Relaxed point defects in Ba3AlAs3 (Cmce)

Each is one defect in a periodic cell, named by the atoms that it adds and removes. Nearby atoms may have rearranged, and its site needn't be the most stable one. Unless it was free, the lattice is the bulk crystal's, which may come from another functional.

One As vacancy (Al8As23Ba24, charge +3), loosely relaxed in r2SCAN+rVV10:
55
Lattice="9.9214 -3.4381 0 0 -13.7524 0 0 -6.8762 -13.3008" pbc="T T T"
Al 8.28 -20.636 -13.294
As 0.029 -8.875 -12.089
As 0.019 -15.816 -12.033
As 3.128 -18.489 -11.772
As 6.819 -21.911 -11.704
As 6.837 -15.004 -11.702
As 3.097 -11.59 -11.683
Ba 6.473 -18.454 -11.584
Ba 3.478 -15.058 -11.557
Ba 6.478 -11.567 -11.56
Ba 3.509 -8.16 -11.643
Ba 0 -19.47 -11.275
Ba 9.916 -16.095 -11.285
Ba 9.832 -12.742 -8.87
Ba 9.855 -19.415 -8.738
Ba 3.434 -18.419 -8.541
Ba 6.398 -15.039 -8.38
Ba 3.519 -11.66 -8.381
Ba 6.449 -8.105 -8.394
As 6.721 -18.479 -8.164
As 3.061 -15.068 -8.205
As 6.879 -11.593 -8.189
As 3.155 -8.138 -8.166
As 9.891 -15.796 -7.919
As 0.042 -5.37 -7.879
Al 1.408 -7.095 -6.986
Al 8.252 -17.173 -6.662
Al 1.571 -13.759 -6.671
Al 8.286 -10.277 -6.643
As 9.882 -18.628 -5.392
As 0.086 -8.169 -5.318
As 6.798 -15.894 -5.068
As 3.076 -12.467 -5.087
As 6.822 -8.96 -5.073
Ba 3.512 -15.709 -4.929
Ba 6.443 -12.462 -4.891
Ba 3.453 -9.185 -4.908
Ba 6.592 -5.558 -4.864
Ba 9.879 -14.895 -4.577
Ba 9.875 -8.066 -4.547
Ba 9.904 -11.474 -1.975
Ba 0.049 -1.12 -2.043
Ba 6.472 -15.919 -1.718
Ba 3.489 -12.499 -1.706
Ba 6.445 -9.054 -1.694
As 6.815 -12.47 -1.578
As 3.12 -9.005 -1.613
As 6.859 -5.579 -1.586
As 3.125 -2.258 -1.647
Ba 3.571 -5.623 -1.483
As 0.004 -11.71 -1.266
As 0.024 -4.868 -1.259
Al 1.643 -10.312 -0.029
Al 8.307 -6.875 -0.005
Al 1.625 -3.445 -0.011

One As vacancy (Al8As23Ba24, charge +1), loosely relaxed in r2SCAN+rVV10:
55
Lattice="9.9214 -3.4381 0 0 -13.7524 0 0 -6.8762 -13.3008" pbc="T T T"
Al 8.29 -20.639 -13.265
Al 1.642 -17.212 -13.279
Al 8.28 -13.756 -13.298
Al 1.638 -10.326 -13.294
As 0.013 -15.82 -11.997
As 0 -8.918 -12.04
As 6.835 -21.912 -11.672
As 3.084 -18.494 -11.69
As 6.814 -15.037 -11.72
As 3.105 -11.619 -11.723
Ba 6.44 -18.453 -11.582
Ba 3.48 -15.035 -11.574
Ba 6.442 -11.573 -11.608
Ba 3.465 -8.143 -11.61
Ba 0 -12.646 -11.273
Ba 0.004 -5.78 -11.158
Ba 0.024 -16.147 -8.661
Ba 9.901 -12.713 -8.731
Ba 3.591 -18.443 -8.372
Ba 6.461 -15.008 -8.383
Ba 3.5 -11.596 -8.4
Ba 6.257 -8.147 -8.375
As 6.916 -11.476 -8.288
As 2.933 -8.053 -8.302
As 6.868 -18.509 -8.234
As 3.123 -15.063 -8.226
As 0.027 -12.407 -7.939
Al 8.303 -17.201 -6.651
Al 1.667 -13.765 -6.653
Al 8.423 -10.225 -6.701
Al 1.458 -6.798 -6.695
As 0.018 -15.18 -5.393
As 9.901 -11.764 -5.385
As 6.868 -8.944 -5.167
As 3.016 -5.533 -5.152
As 6.842 -15.884 -5.094
As 3.136 -12.438 -5.107
Ba 3.427 -8.978 -4.957
Ba 3.515 -15.895 -4.909
Ba 6.492 -12.408 -4.944
Ba 6.417 -5.563 -4.911
Ba 0.018 -11.506 -4.564
Ba 9.908 -8.002 -4.48
Ba 0.001 -8.031 -2.023
Ba 0.002 -1.137 -2.027
Ba 6.459 -15.901 -1.73
Ba 3.49 -12.475 -1.737
Ba 6.442 -9.031 -1.739
Ba 3.483 -5.602 -1.727
As 6.827 -12.461 -1.563
As 3.104 -9.043 -1.591
As 6.826 -5.59 -1.596
As 3.107 -2.163 -1.582
As 9.918 -15.194 -1.202
As 0 -4.867 -1.238

One As vacancy (Al8As23Ba24, charge +2, atomic moments summing to 0.3 μB), loosely relaxed in r2SCAN+rVV10:
55
Lattice="9.9214 -3.4381 0 0 -13.7524 0 0 -6.8762 -13.3008" pbc="T T T"
Al 8.284 -20.631 -13.296
As 0.024 -8.905 -12.058
As 0.017 -15.807 -12.036
As 3.119 -18.496 -11.762
As 6.817 -21.913 -11.716
As 6.825 -15.024 -11.723
As 3.11 -11.62 -11.72
Ba 6.463 -18.456 -11.573
Ba 3.478 -15.053 -11.562
Ba 6.473 -11.577 -11.562
Ba 3.499 -8.167 -11.608
Ba 9.919 -22.926 -11.28
Ba -0.001 -12.629 -11.269
Ba 9.889 -12.661 -8.777
Ba 9.854 -19.445 -8.727
Ba 3.439 -18.449 -8.489
Ba 6.409 -15.028 -8.391
Ba 3.49 -11.626 -8.394
Ba 6.435 -8.119 -8.387
As 6.732 -18.478 -8.18
As 3.06 -15.071 -8.215
As 6.842 -11.592 -8.2
As 3.132 -8.165 -8.18
As 9.89 -15.788 -7.922
As 0.022 -5.426 -7.91
Al 1.536 -6.98 -6.808
Al 8.249 -17.175 -6.665
Al 1.579 -13.757 -6.676
Al 8.287 -10.29 -6.652
As 9.879 -18.616 -5.388
As 0.037 -8.228 -5.35
As 6.79 -15.891 -5.075
As 3.085 -12.471 -5.092
As 6.837 -8.966 -5.067
Ba 3.499 -15.757 -4.931
Ba 6.448 -12.456 -4.899
Ba 3.46 -9.157 -4.921
Ba 6.536 -5.572 -4.886
Ba 9.889 -14.907 -4.583
Ba 0.01 -4.628 -4.588
Ba 9.911 -11.47 -2.004
Ba 0.039 -1.126 -2.036
Ba 6.466 -15.911 -1.724
Ba 3.482 -12.49 -1.72
Ba 6.454 -9.047 -1.709
As 6.814 -12.459 -1.57
As 3.124 -9.005 -1.603
Ba 3.56 -5.613 -1.561
As 6.85 -5.572 -1.584
As 3.121 -2.223 -1.627
As 0.003 -11.71 -1.27
As 0.02 -4.85 -1.278
Al 1.642 -10.313 -0.024
Al 8.303 -6.876 -0.005
Al 1.633 -3.447 -0.009

One Ba vacancy (Al8As24Ba23, charge -2), relaxed in r2SCAN+rVV10:
55
Lattice="9.9214 -3.4381 0 0 -13.7524 0 0 -6.8762 -13.3008" pbc="T T T"
Al 8.329 -20.732 -13.156
Al 1.549 -17.295 -13.154
As 9.906 -19.134 -12.059
As 0.016 -8.942 -12.074
As 3.165 -11.6 -11.761
As 6.647 -21.851 -11.733
As 3.156 -18.435 -11.701
As 6.819 -15.022 -11.734
Ba 6.448 -18.46 -11.609
Ba 3.49 -15.03 -11.625
Ba 6.616 -11.432 -11.578
Ba 3.269 -8.018 -11.562
Ba 0.024 -12.569 -11.242
Ba 9.92 -19.661 -8.832
Ba 9.915 -12.402 -8.807
Ba 3.433 -18.52 -8.428
Ba 6.427 -15.017 -8.414
Ba 3.477 -11.584 -8.419
Ba 6.491 -8.186 -8.442
As 6.826 -18.505 -8.254
As 3.068 -15.078 -8.265
As 6.778 -11.625 -8.169
As 3.15 -8.205 -8.157
As 0 -12.277 -7.921
As 0.01 -5.548 -7.903
Al 8.3 -17.202 -6.715
Al 1.613 -13.768 -6.707
Al 8.291 -10.316 -6.607
Al 1.638 -6.895 -6.603
As 9.912 -18.607 -5.425
As 9.918 -11.753 -5.357
As 6.812 -15.908 -5.111
As 3.1 -12.489 -5.096
As 6.821 -9.015 -5.052
As 3.124 -5.593 -5.058
Ba 3.471 -15.922 -4.946
Ba 6.44 -12.49 -4.902
Ba 3.494 -9.064 -4.895
Ba 6.451 -5.595 -4.938
Ba 9.917 -14.931 -4.614
Ba 0.015 -4.582 -4.585
Ba 0.008 -8.094 -2.013
Ba 9.918 -4.52 -2
Ba 6.415 -15.848 -1.714
Ba 3.473 -12.424 -1.699
Ba 6.456 -9.054 -1.716
Ba 3.505 -5.625 -1.722
As 6.827 -12.467 -1.57
As 3.104 -9.044 -1.552
As 6.835 -5.563 -1.591
As 3.081 -2.143 -1.624
As 9.902 -15.123 -1.285
As -0.001 -4.877 -1.285
Al 8.303 -6.88 -0.011
Al 1.641 -3.456 -0.026

One Ba vacancy (Al8As24Ba23, charge -1, atomic moments summing to 0.5 μB), relaxed in r2SCAN+rVV10:
55
Lattice="9.9214 -3.4381 0 0 -13.7524 0 0 -6.8762 -13.3008" pbc="T T T"
Al 8.349 -20.73 -13.166
Al 1.534 -17.283 -13.171
As 0.013 -8.938 -12.079
As 9.908 -19.137 -12.047
As 6.641 -21.831 -11.768
As 3.203 -18.4 -11.763
As 3.17 -11.584 -11.766
As 6.821 -15.02 -11.734
Ba 6.495 -18.422 -11.566
Ba 3.483 -14.99 -11.601
Ba 6.615 -11.46 -11.569
Ba 3.245 -8.037 -11.561
Ba 0.029 -12.556 -11.232
Ba 9.918 -19.637 -8.8
Ba 9.91 -12.413 -8.801
Ba 3.432 -18.516 -8.417
Ba 6.432 -15.009 -8.406
Ba 3.477 -11.584 -8.417
Ba 6.488 -8.181 -8.418
As 3.072 -15.075 -8.262
As 6.817 -18.499 -8.244
As 6.778 -11.613 -8.169
As 3.148 -8.196 -8.165
As 0.001 -12.279 -7.922
As 0.008 -5.546 -7.912
Al 8.302 -17.199 -6.711
Al 1.611 -13.77 -6.706
Al 8.293 -10.317 -6.606
Al 1.637 -6.898 -6.607
As 9.91 -18.607 -5.423
As 9.92 -11.749 -5.355
As 6.809 -15.906 -5.112
As 3.107 -12.492 -5.101
As 3.123 -5.603 -5.056
As 6.821 -9.021 -5.045
Ba 3.464 -15.929 -4.947
Ba 6.442 -12.49 -4.913
Ba 3.492 -9.068 -4.904
Ba 6.454 -5.597 -4.936
Ba 9.919 -14.928 -4.634
Ba 0.015 -4.585 -4.581
Ba 0.004 -8.085 -2.016
Ba 0.002 -1.099 -2.014
Ba 6.419 -15.893 -1.747
Ba 3.441 -12.463 -1.74
Ba 6.446 -9.049 -1.703
Ba 3.508 -5.611 -1.729
As 6.838 -5.573 -1.591
As 3.087 -2.145 -1.613
As 6.802 -12.507 -1.52
As 3.094 -9.057 -1.525
As 9.902 -15.131 -1.293
As 0 -4.885 -1.285
Al 8.308 -6.885 -0.017
Al 1.633 -3.456 -0.032

One Al vacancy (Al7As24Ba24, charge -2, atomic moments summing to 0.5 μB), relaxed in r2SCAN+rVV10:
55
Lattice="9.9214 -3.4381 0 0 -13.7524 0 0 -6.8762 -13.3008" pbc="T T T"
Al 1.656 -17.193 -13.286
As 9.903 -12.317 -12.056
As 0.15 -15.8 -11.895
Ba 6.652 -18.806 -11.762
As 3.15 -18.527 -11.757
As 6.807 -15.072 -11.75
As 3.046 -11.652 -11.725
Ba 6.385 -11.618 -11.566
Ba 3.354 -8.156 -11.559
Ba 3.488 -15.084 -11.542
As 6.559 -8.352 -11.55
Ba 9.733 -22.683 -11.434
Ba 9.889 -16.097 -11.263
Ba 9.905 -12.556 -8.741
Ba 0.053 -16.07 -8.65
Ba 3.533 -18.499 -8.432
Ba 6.466 -15.067 -8.415
Ba 3.497 -11.61 -8.408
Ba 6.409 -8.161 -8.34
As 6.862 -18.492 -8.247
As 3.162 -15.086 -8.178
As 6.824 -11.638 -8.202
As 3.097 -8.221 -8.172
As 0.03 -5.53 -7.986
As 0.043 -12.345 -7.929
Al 8.319 -17.189 -6.658
Al 8.299 -10.298 -6.653
Al 1.671 -13.769 -6.648
Al 1.65 -6.873 -6.645
As 0.031 -15.168 -5.379
As 0.006 -8.208 -5.307
As 6.875 -15.873 -5.069
As 3.124 -12.441 -5.127
As 6.836 -8.952 -5.106
As 3.156 -5.557 -5.113
Ba 6.415 -12.452 -4.985
Ba 3.556 -15.917 -4.879
Ba 3.489 -9.024 -4.884
Ba 6.475 -5.549 -4.89
Ba 0.04 -11.432 -4.658
Ba 0.037 -4.632 -4.549
Ba 0.006 -1.113 -2.049
Ba 3.402 -12.466 -1.786
As 6.576 -12.264 -1.75
Ba 9.731 -11.687 -1.847
Ba 6.4 -8.982 -1.745
Ba 3.479 -5.574 -1.722
As 3.071 -8.95 -1.561
As 6.822 -5.518 -1.565
As 3.115 -2.172 -1.574
Ba 6.64 -15.589 -1.524
As 0.139 -11.706 -1.393
As 9.892 -8.324 -1.254
Al 8.27 -6.866 -0.014
Al 1.6 -3.456 -0.009

One interstitial As atom (Al8As25Ba24, charge +1), loosely relaxed in r2SCAN+rVV10:
57
Lattice="9.9214 -3.4381 0 0 -13.7524 0 0 -6.8762 -13.3008" pbc="T T T"
Al 8.385 -20.629 -13.253
Al 8.284 -13.72 -13.285
As 5.47 -20.217 -12.899
As 0.029 -8.904 -12.066
As 0.037 -15.784 -12.005
As 6.905 -22.06 -11.787
As 3.15 -18.472 -11.781
As 3.097 -11.65 -11.807
Ba 3.508 -15.052 -11.565
As 6.837 -14.905 -11.644
Ba 6.405 -11.623 -11.557
Ba 3.33 -8.307 -11.59
Ba 6.812 -18.117 -11.287
Ba 0.1 -19.495 -11.244
Ba 0.084 -12.565 -11.242
Ba 9.841 -12.603 -8.712
Ba 0.007 -16.059 -8.644
Ba 3.492 -18.505 -8.424
Ba 3.453 -11.602 -8.418
As 3.088 -15.067 -8.257
Ba 6.414 -14.963 -8.301
As 3.049 -8.196 -8.258
Ba 6.389 -8.134 -8.348
As 6.769 -11.552 -8.219
As 6.786 -18.504 -8.111
As 9.896 -15.798 -7.93
As 9.896 -8.91 -7.918
Al 1.632 -13.761 -6.675
Al 1.609 -6.889 -6.665
Al 8.275 -17.184 -6.618
Al 8.267 -10.292 -6.636
As 0.003 -15.146 -5.377
As 9.884 -11.733 -5.397
As 3.117 -12.468 -5.141
As 3.1 -5.624 -5.108
Ba 3.475 -15.961 -4.98
As 6.824 -15.866 -5.044
Ba 6.405 -12.455 -4.958
Ba 3.488 -9.048 -4.95
As 6.818 -9.021 -5.03
Ba 6.436 -5.61 -4.889
Ba 0.009 -11.464 -4.646
Ba 0.017 -4.579 -4.563
Ba 0.016 -8.028 -2.078
Ba 9.851 -4.545 -2.066
Ba 3.32 -12.548 -1.847
Ba 3.473 -5.622 -1.77
Ba 6.344 -15.935 -1.746
Ba 6.413 -8.985 -1.688
As 2.987 -2.24 -1.711
As 3.082 -9.004 -1.608
As 6.794 -5.569 -1.551
As 6.81 -12.446 -1.496
As 9.917 -15.103 -1.305
As 9.822 -8.347 -1.242
Al 1.577 -3.487 -0.101
Al 1.669 -10.299 -0.028

One interstitial As atom (Al8As25Ba24, charge +3), relaxed in r2SCAN+rVV10:
57
Lattice="9.9214 -3.4381 0 0 -13.7524 0 0 -6.8762 -13.3008" pbc="T T T"
Al 8.438 -20.618 -13.281
Al 1.693 -17.169 -13.295
Al 8.391 -13.76 -13.291
Al 1.73 -10.32 -13.273
As 0.056 -15.838 -11.959
As 0.077 -8.908 -12.018
As 6.784 -21.848 -11.833
As 3.171 -18.521 -11.752
As 6.91 -15.023 -11.723
As 3.179 -11.632 -11.729
Ba 3.557 -15.002 -11.55
Ba 6.471 -11.652 -11.59
Ba 6.591 -18.245 -11.368
Ba 3.296 -8.277 -11.331
Ba 0.079 -19.491 -11.222
Ba 0.107 -12.609 -11.218
Ba 9.861 -12.595 -8.651
Ba 0.008 -16.026 -8.615
Ba 6.449 -14.975 -8.359
Ba 3.479 -11.582 -8.369
Ba 3.473 -18.443 -8.316
As 6.794 -11.535 -8.26
Ba 6.382 -8.134 -8.298
As 6.799 -18.495 -8.169
As 3.104 -15.023 -8.241
As 3.055 -8.147 -8.148
As 9.9 -15.781 -7.922
As 9.888 -8.889 -7.916
Al 1.623 -13.739 -6.67
Al 8.278 -17.177 -6.64
Al 8.263 -10.288 -6.644
Al 1.584 -6.841 -6.606
As 0.001 -15.117 -5.354
As 9.862 -11.693 -5.351
As 6.792 -15.858 -5.122
As 3.099 -12.433 -5.135
Ba 3.473 -15.907 -4.951
Ba 6.394 -12.458 -5.008
As 6.786 -9.038 -5.038
As 3.076 -5.563 -5.046
Ba 3.456 -9.004 -4.927
Ba 6.427 -5.603 -4.927
Ba 9.911 -14.88 -4.676
Ba 9.884 -7.999 -4.596
Ba 0.069 -7.974 -2.055
Ba 0.097 -1.176 -2.04
Ba 6.63 -16.129 -1.924
Ba 3.287 -12.348 -1.95
Ba 6.426 -8.948 -1.709
Ba 3.533 -5.586 -1.744
As 3.098 -8.964 -1.557
As 6.909 -5.618 -1.575
As 3.261 -2.093 -1.525
As 6.776 -12.514 -1.444
As 0.025 -11.691 -1.291
As 0.12 -4.8 -1.278
As 5.259 -13.769 -0.003

One interstitial As atom (Al8As25Ba24, charge -1), loosely relaxed in r2SCAN+rVV10:
57
Lattice="9.9214 -3.4381 0 0 -13.7524 0 0 -6.8762 -13.3008" pbc="T T T"
As 0.364 -15.359 -12.254
As 9.911 -12.431 -12.04
As 6.815 -15.052 -11.772
As 3.085 -11.635 -11.77
As 3.027 -18.508 -11.712
Ba 6.252 -18.24 -11.616
Ba 3.468 -14.996 -11.555
As 6.344 -8.818 -11.588
Ba 6.348 -11.849 -11.471
Ba 3.29 -8.154 -11.505
Ba 9.886 -9.303 -11.305
Ba 9.904 -15.895 -11.244
As 7.869 -20.769 -11.118
Ba 9.812 -19.411 -8.828
Ba 9.884 -12.588 -8.673
Ba 3.406 -18.471 -8.375
Ba 3.484 -11.573 -8.396
Ba 6.431 -8.141 -8.406
Ba 6.396 -15.025 -8.332
As 3.077 -15.069 -8.225
As 3.083 -8.188 -8.184
As 6.706 -18.363 -8.13
As 6.797 -11.663 -8.13
As 0.004 -12.33 -7.897
As 0.016 -5.489 -7.922
Al 1.634 -13.771 -6.66
Al 8.261 -17.134 -6.608
Al 8.283 -10.306 -6.647
Al 1.625 -6.898 -6.617
As 9.898 -18.574 -5.397
As 9.906 -11.758 -5.403
As 3.131 -12.493 -5.077
As 6.847 -8.99 -5.08
As 6.861 -15.826 -4.985
As 3.085 -5.618 -5.023
Ba 3.527 -15.924 -4.908
Ba 6.474 -12.468 -4.873
Ba 3.538 -9.075 -4.946
Ba 6.423 -5.57 -4.921
Ba 0.015 -4.524 -4.674
Ba 0.052 -11.457 -4.563
Ba 0.175 -7.857 -2.162
Ba 9.916 -4.529 -2.061
Ba 6.512 -9.005 -1.779
Ba 3.542 -12.493 -1.719
As 3.225 -9.095 -1.653
Ba 3.524 -5.623 -1.7
Ba 6.495 -15.854 -1.588
As 6.81 -5.534 -1.581
As 3.108 -2.12 -1.603
As 6.903 -12.37 -1.526
As 9.906 -8.172 -1.374
As 0.006 -11.65 -1.219
Al 8.269 -6.849 -0.057
Al 1.648 -3.442 -0.068
Al 8.572 -13.377 -0.034
Al 1.713 -10.266 -0.032

One interstitial As atom (Al8As25Ba24, charge -3), loosely relaxed in r2SCAN+rVV10:
57
Lattice="9.9214 -3.4381 0 0 -13.7524 0 0 -6.8762 -13.3008" pbc="T T T"
As 9.904 -12.354 -12.054
As 9.876 -19.223 -12.036
As 6.95 -22.225 -11.925
As 3.081 -18.385 -11.848
As 3.058 -11.69 -11.779
As 6.773 -14.952 -11.704
Ba 6.564 -18.354 -11.649
Ba 3.451 -15.097 -11.57
Ba 3.378 -8.277 -11.636
Ba 6.401 -11.595 -11.543
Ba 0.085 -19.449 -11.299
Ba 9.872 -16.043 -11.245
As 4.978 -20.199 -10.032
Ba 9.905 -12.572 -8.689
Ba 9.918 -19.457 -8.648
Ba 6.457 -15.068 -8.365
Ba 3.5 -11.581 -8.401
Ba 6.547 -8.252 -8.358
Ba 3.368 -18.412 -8.332
As 3.131 -14.98 -8.239
As 6.805 -11.652 -8.162
As 6.906 -18.375 -8.135
As 3.011 -8.403 -8.044
As 0.077 -12.282 -7.898
As 0.018 -5.498 -7.898
Al 8.364 -17.117 -6.589
Al 1.692 -13.718 -6.635
Al 8.269 -10.302 -6.602
Al 1.652 -6.927 -6.609
As 0.077 -15.137 -5.349
As 9.875 -11.672 -5.314
Ba 3.52 -15.941 -4.959
As 6.881 -15.834 -5.015
As 3.151 -12.467 -5.044
As 6.861 -9.003 -4.99
As 3.121 -5.603 -5.043
Ba 6.464 -5.578 -4.989
Ba 6.453 -12.496 -4.892
Ba 3.558 -9.057 -4.911
Ba 0.065 -11.385 -4.622
Ba 0.047 -4.559 -4.581
Ba 9.854 -11.439 -2.04
Ba 9.861 -4.514 -2.039
Ba 6.373 -15.924 -1.75
Ba 3.453 -12.455 -1.678
Ba 6.396 -9.048 -1.692
Ba 3.487 -5.619 -1.743
As 3.023 -2.184 -1.671
As 6.779 -12.47 -1.593
As 3.069 -8.933 -1.648
As 6.79 -5.584 -1.612
As 0.008 -11.649 -1.368
As 9.85 -8.288 -1.258
Al 1.604 -10.24 -0.082
Al 8.259 -13.796 -0.03
Al 8.236 -6.845 -0.005
Al 1.599 -3.46 -0.039

One interstitial As atom (Al8As25Ba24, charge +2, atomic moments summing to 0.5 μB), relaxed in r2SCAN+rVV10:
57
Lattice="9.9214 -3.4381 0 0 -13.7524 0 0 -6.8762 -13.3008" pbc="T T T"
Al 8.475 -20.603 -13.286
Al 1.681 -17.158 -13.265
Al 8.355 -13.751 -13.282
As 0.045 -15.77 -11.986
As 0.053 -8.902 -12.029
As 6.885 -21.889 -11.784
As 3.097 -18.452 -11.679
As 6.865 -14.993 -11.7
As 3.141 -11.616 -11.725
Ba 6.445 -11.643 -11.584
Ba 3.521 -14.997 -11.532
Ba 6.522 -18.258 -11.414
Ba 3.325 -8.211 -11.447
Ba 0.074 -19.498 -11.21
Ba 0.059 -12.587 -11.218
Ba 0.015 -16.026 -8.652
Ba 9.874 -12.593 -8.679
Ba 6.437 -14.983 -8.362
Ba 3.461 -11.574 -8.369
Ba 3.468 -18.444 -8.332
As 6.79 -11.536 -8.252
Ba 6.376 -8.127 -8.301
As 6.803 -18.485 -8.186
As 3.106 -15.024 -8.216
As 3.062 -8.151 -8.193
As 9.916 -15.774 -7.911
As 9.894 -8.88 -7.899
Al 8.283 -17.176 -6.65
Al 1.63 -13.743 -6.648
Al 8.268 -10.286 -6.645
Al 1.597 -6.859 -6.625
As 9.911 -18.571 -5.366
As 9.871 -11.71 -5.374
As 6.799 -15.861 -5.12
As 3.101 -12.446 -5.088
Ba 6.393 -12.457 -4.99
As 6.794 -9.029 -5.045
As 3.08 -5.587 -5.049
Ba 3.471 -15.914 -4.929
Ba 3.465 -9.025 -4.922
Ba 6.431 -5.604 -4.933
Ba 9.919 -14.884 -4.654
Ba 9.902 -8.008 -4.576
Ba 0.103 -7.985 -2.071
Ba 0.084 -1.172 -2.046
Ba 6.593 -16.121 -1.909
Ba 3.334 -12.404 -1.839
Ba 6.442 -8.947 -1.709
Ba 3.519 -5.588 -1.737
As 6.885 -5.614 -1.577
As 3.165 -2.174 -1.58
As 6.888 -12.419 -1.484
As 3.121 -8.99 -1.545
As 0.043 -11.699 -1.284
As 0.039 -4.848 -1.251
As 5.487 -13.802 -0.05
Al 1.679 -3.457 -0.001

One interstitial Ba atom (Al8As24Ba25, charge +1, atomic moments summing to 0.3 μB), relaxed in r2SCAN+rVV10:
57
Lattice="9.9214 -3.4381 0 0 -13.7524 0 0 -6.8762 -13.3008" pbc="T T T"
Ba 4.817 -20.632 -13.275
Al 8.322 -20.598 -13.299
Al 1.654 -17.127 -13.268
Al 8.327 -13.745 -13.28
As 0.001 -15.78 -12.015
As 0.053 -8.942 -12.001
As 6.964 -22.002 -11.667
As 3.171 -18.431 -11.732
As 6.851 -14.98 -11.686
As 3.134 -11.716 -11.746
Ba 6.468 -11.584 -11.575
Ba 3.526 -15.035 -11.543
Ba 6.629 -18.26 -11.43
Ba 0.109 -19.5 -11.264
Ba 0.057 -12.598 -11.25
Ba 3.138 -8.568 -11.099
Ba 9.912 -19.513 -8.682
Ba 9.808 -12.602 -8.626
Ba 3.486 -18.509 -8.382
Ba 6.396 -14.998 -8.361
Ba 3.476 -11.647 -8.365
Ba 6.395 -8.137 -8.392
As 6.803 -18.502 -8.193
As 3.07 -15.091 -8.222
As 6.758 -11.577 -8.209
As 3.032 -8.217 -8.057
As 9.882 -15.803 -7.949
As 9.891 -8.922 -7.923
Al 8.262 -17.197 -6.664
Al 1.584 -13.778 -6.693
Al 8.23 -10.278 -6.636
Al 1.563 -6.848 -6.585
As 9.896 -18.563 -5.354
As 9.84 -11.693 -5.355
As 3.061 -12.423 -5.21
As 6.79 -15.872 -5.126
As 6.788 -8.984 -5.058
As 3.066 -5.55 -5.057
Ba 3.482 -15.89 -4.911
Ba 6.399 -12.453 -4.917
Ba 3.491 -8.971 -4.918
Ba 6.417 -5.601 -4.922
Ba 9.86 -14.876 -4.688
Ba 9.888 -7.99 -4.588
Ba 3.159 -12.041 -2.15
Ba 0.065 -7.961 -2.07
Ba 0.121 -1.161 -2.006
Ba 6.659 -16.073 -1.888
Ba 6.466 -8.999 -1.7
Ba 3.553 -5.59 -1.748
As 6.917 -12.354 -1.632
As 6.898 -5.581 -1.581
As 3.202 -2.2 -1.568
As 3.122 -8.899 -1.543
As 0.02 -11.669 -1.296
As 0.021 -4.822 -1.266
Al 1.684 -3.489 -0.025

One interstitial Al atom (Al9As24Ba24, charge +3), loosely relaxed in r2SCAN+rVV10:
57
Lattice="9.9214 -3.4381 0 0 -13.7524 0 0 -6.8762 -13.3008" pbc="T T T"
Al 8.27 -20.628 -13.286
Al 1.798 -10.236 -13.23
As 3.32 -18.848 -11.968
As 0.079 -8.915 -11.975
As 0.061 -15.949 -11.948
As 6.603 -21.82 -11.811
As 6.925 -15.048 -11.76
As 3.21 -11.655 -11.752
Ba 3.556 -15.034 -11.572
Ba 6.496 -11.626 -11.597
Ba 6.625 -18.29 -11.37
Ba 9.91 -22.908 -11.263
Ba 0.129 -12.625 -11.256
Ba 3.256 -8.383 -11.09
Ba 9.918 -19.486 -8.607
Ba 9.887 -12.601 -8.607
Ba 3.489 -18.494 -8.353
Ba 6.457 -14.995 -8.386
Ba 3.516 -11.607 -8.387
As 3.115 -15.086 -8.263
Ba 6.407 -8.132 -8.306
As 6.8 -18.503 -8.161
As 6.82 -11.551 -8.248
As 9.903 -15.809 -7.969
As 3.082 -8.184 -8.008
As 0.005 -5.483 -7.929
Al 8.283 -17.183 -6.651
Al 1.625 -13.762 -6.724
Al 8.276 -10.287 -6.634
Al 1.596 -6.833 -6.548
As 0.023 -15.098 -5.345
As 9.868 -11.675 -5.305
As 3.114 -12.424 -5.249
As 6.805 -15.855 -5.141
Ba 6.434 -12.461 -4.97
As 6.809 -9.031 -5.028
As 3.096 -5.504 -5.035
Ba 3.499 -15.865 -4.929
Ba 3.497 -8.982 -4.895
Ba 6.439 -5.606 -4.929
Ba 9.915 -14.881 -4.72
Ba 9.879 -7.981 -4.61
Ba 3.261 -12.19 -2.153
Ba 9.88 -11.405 -2.002
Ba 0.128 -1.152 -2.019
Ba 6.66 -16.093 -1.919
Ba 6.402 -8.969 -1.701
Ba 3.538 -5.579 -1.731
As 6.935 -5.604 -1.582
As 3.056 -8.92 -1.536
As 6.606 -12.518 -1.442
As 3.417 -15.497 -1.315
As 9.884 -15.095 -1.315
As 0.227 -4.702 -1.306
Al 4.99 -13.767 -0.006
Al 1.694 -10.361 -0.032
Al 8.413 -6.877 -0.005

One interstitial Al atom (Al9As24Ba24, charge +2, atomic moments summing to 0.3 μB), relaxed in r2SCAN+rVV10:
57
Lattice="9.9214 -3.4381 0 0 -13.7524 0 0 -6.8762 -13.3008" pbc="T T T"
Al 8.266 -20.616 -13.28
Al 8.39 -13.754 -13.298
Al 1.774 -10.272 -13.252
As 3.307 -18.784 -11.953
As 0.026 -15.898 -11.962
As 0.075 -8.921 -11.988
As 6.65 -21.861 -11.809
As 6.901 -15.025 -11.739
As 3.191 -11.675 -11.75
Ba 3.554 -15.059 -11.562
Ba 6.49 -11.599 -11.601
Ba 6.606 -18.285 -11.399
Ba 0.037 -19.471 -11.281
Ba 0.105 -12.626 -11.265
Ba 3.259 -8.347 -11.166
Ba 0 -16.048 -8.621
Ba 9.885 -12.597 -8.624
Ba 3.487 -18.491 -8.363
Ba 6.448 -14.985 -8.383
Ba 3.514 -11.609 -8.387
Ba 6.41 -8.14 -8.331
As 6.803 -18.503 -8.168
As 3.112 -15.091 -8.247
As 6.817 -11.561 -8.238
As 9.908 -15.809 -7.965
As 3.085 -8.188 -8.036
As 0.003 -5.483 -7.933
Al 8.283 -17.183 -6.653
Al 1.63 -13.76 -6.709
Al 8.273 -10.285 -6.637
Al 1.601 -6.837 -6.563
As 0.02 -15.101 -5.341
As 9.871 -11.675 -5.314
As 3.116 -12.419 -5.226
As 6.811 -15.846 -5.143
As 6.806 -9.015 -5.046
As 3.096 -5.506 -5.045
Ba 3.503 -15.865 -4.91
Ba 6.421 -12.445 -4.946
Ba 3.496 -8.984 -4.893
Ba 6.44 -5.601 -4.922
Ba 0.002 -11.448 -4.705
Ba 9.882 -7.989 -4.594
Ba 3.258 -12.229 -2.082
Ba 9.894 -11.428 -2.004
Ba 0.153 -1.162 -1.998
Ba 6.676 -16.089 -1.91
Ba 6.419 -8.979 -1.701
Ba 3.538 -5.555 -1.729
As 6.923 -5.598 -1.584
As 6.635 -12.472 -1.45
As 3.07 -8.913 -1.529
As 3.412 -15.563 -1.329
As 9.89 -15.097 -1.304
As 0.17 -4.759 -1.288
Al 5.047 -13.78 -0.012
Al 1.683 -10.332 -0.009
